Relaxed structures: BaCrNiAs2

Biaxial strain was applied to BaCrNiAs2 in the (100) plane. Positive strain is tensile. The atoms and the rest of the lattice relaxed, so that the only stress is the imposed one.

BaCrNiAs2 (I-4m2), spin-polarized, relaxed in r2SCAN+rVV10 (doubtful):
{"group": "I-4m2", "cell": {"a": 3.973, "c": 13.134}, "sites": [["As", "4e", 0, 0, 0.3549], ["Ba", "2a", 0, 0, 0], ["Cr", "2c", 0, 0.5, 0.25], ["Ni", "2d", 0, 0.5, 0.75]]}

BaCrNiAs2 (I-4m2), +1.2% biaxial strain in the (100) plane, spin-polarized, relaxed in r2SCAN (doubtful):
{"group": "Imm2", "cell": {"a": 3.969, "b": 4.042, "c": 13.377}, "sites": [["As", "2b", 0, 0.5, 0.3538], ["As", "2b", 0, 0.5, 0.6468], ["Ba", "2b", 0, 0.5, 0.9995], ["Cr", "2a", 0, 0, 0.7489], ["Ni", "2a", 0, 0, 0.251]]}

BaCrNiAs2 (I-4m2), +1.2% biaxial strain in the (100) plane, spin-polarized, relaxed in PBEsol:
{"group": "Imm2", "cell": {"a": 3.88, "b": 3.958, "c": 13.114}, "sites": [["As", "2b", 0, 0.5, 0.3539], ["As", "2b", 0, 0.5, 0.6467], ["Ba", "2b", 0, 0.5, 0.9994], ["Cr", "2a", 0, 0, 0.7487], ["Ni", "2a", 0, 0, 0.2513]]}

BaCrNiAs2 (I-4m2), +1.2% biaxial strain in the (100) plane, spin-polarized, relaxed in r2SCAN+rVV10 (doubtful):
{"group": "Imm2", "cell": {"a": 3.946, "b": 4.021, "c": 13.29}, "sites": [["As", "2b", 0, 0.5, 0.3545], ["As", "2b", 0, 0.5, 0.6461], ["Ba", "2b", 0, 0.5, 0.9995], ["Cr", "2a", 0, 0, 0.7489], ["Ni", "2a", 0, 0, 0.2511]]}

BaCrNiAs2 (I-4m2), +2.4% biaxial strain in the (100) plane, spin-polarized, relaxed in r2SCAN (doubtful):
{"group": "Imm2", "cell": {"a": 3.945, "b": 4.09, "c": 13.536}, "sites": [["As", "2a", 0, 0, 0.3534], ["As", "2a", 0, 0, 0.6478], ["Ba", "2a", 0, 0, 0.9989], ["Cr", "2b", 0, 0.5, 0.7479], ["Ni", "2b", 0, 0.5, 0.252]]}

BaCrNiAs2 (I-4m2), +2.4% biaxial strain in the (100) plane, spin-polarized, relaxed in PBEsol:
{"group": "Imm2", "cell": {"a": 3.849, "b": 4.005, "c": 13.269}, "sites": [["As", "2a", 0, 0, 0.3534], ["As", "2a", 0, 0, 0.6477], ["Ba", "2a", 0, 0, 0.9987], ["Cr", "2b", 0, 0.5, 0.7475], ["Ni", "2b", 0, 0.5, 0.2527]]}

BaCrNiAs2 (I-4m2), +2.4% biaxial strain in the (100) plane, spin-polarized, relaxed in r2SCAN+rVV10 (doubtful):
{"group": "Imm2", "cell": {"a": 3.921, "b": 4.068, "c": 13.448}, "sites": [["As", "2a", 0, 0, 0.354], ["As", "2a", 0, 0, 0.6471], ["Ba", "2a", 0, 0, 0.9989], ["Cr", "2b", 0, 0.5, 0.7478], ["Ni", "2b", 0, 0.5, 0.2521]]}

BaCrNiAs2 (I-4m2), +3.6% biaxial strain in the (100) plane, spin-polarized, relaxed in r2SCAN (doubtful):
{"group": "Imm2", "cell": {"a": 3.921, "b": 4.138, "c": 13.694}, "sites": [["As", "2b", 0, 0.5, 0.353], ["As", "2b", 0, 0.5, 0.6488], ["Ba", "2b", 0, 0.5, 0.9982], ["Cr", "2a", 0, 0, 0.747], ["Ni", "2a", 0, 0, 0.2529]]}

BaCrNiAs2 (I-4m2), +3.6% biaxial strain in the (100) plane, spin-polarized, relaxed in PBEsol:
{"group": "Imm2", "cell": {"a": 3.818, "b": 4.052, "c": 13.425}, "sites": [["As", "2a", 0, 0, 0.353], ["As", "2a", 0, 0, 0.6488], ["Ba", "2a", 0, 0, 0.9979], ["Cr", "2b", 0, 0.5, 0.7463], ["Ni", "2b", 0, 0.5, 0.254]]}

BaCrNiAs2 (I-4m2), +3.6% biaxial strain in the (100) plane, spin-polarized, relaxed in r2SCAN+rVV10 (doubtful):
{"group": "Imm2", "cell": {"a": 3.895, "b": 4.116, "c": 13.605}, "sites": [["As", "2a", 0, 0, 0.3537], ["As", "2a", 0, 0, 0.6481], ["Ba", "2a", 0, 0, 0.9983], ["Cr", "2b", 0, 0.5, 0.7468], ["Ni", "2b", 0, 0.5, 0.2531]]}

BaCrNiAs2 (I-4m2), +3.6% biaxial strain in the (100) plane, other dimensions held, spin-polarized, relaxed in r2SCAN (doubtful):
{"group": "Imm2", "cell": {"a": 3.994, "b": 4.138, "c": 13.694}, "sites": [["As", "2a", 0, 0, 0.3521], ["As", "2a", 0, 0, 0.6492], ["Ba", "2a", 0, 0, 0.9988], ["Cr", "2b", 0, 0.5, 0.7481], ["Ni", "2b", 0, 0.5, 0.2519]]}

BaCrNiAs2 (I-4m2), +3.6% biaxial strain in the (100) plane, other dimensions held, spin-polarized, relaxed in PBEsol:
{"group": "Imm2", "cell": {"a": 3.911, "b": 4.052, "c": 13.425}, "sites": [["As", "2a", 0, 0, 0.3515], ["As", "2a", 0, 0, 0.6497], ["Ba", "2a", 0, 0, 0.9987], ["Cr", "2b", 0, 0.5, 0.7478], ["Ni", "2b", 0, 0.5, 0.2523]]}

BaCrNiAs2 (I-4m2), +3.6% biaxial strain in the (100) plane, other dimensions held, spin-polarized, relaxed in r2SCAN+rVV10 (doubtful):
{"group": "Imm2", "cell": {"a": 3.973, "b": 4.116, "c": 13.605}, "sites": [["As", "2b", 0, 0.5, 0.3528], ["As", "2b", 0, 0.5, 0.6484], ["Ba", "2b", 0, 0.5, 0.9989], ["Cr", "2a", 0, 0, 0.748], ["Ni", "2a", 0, 0, 0.2519]]}
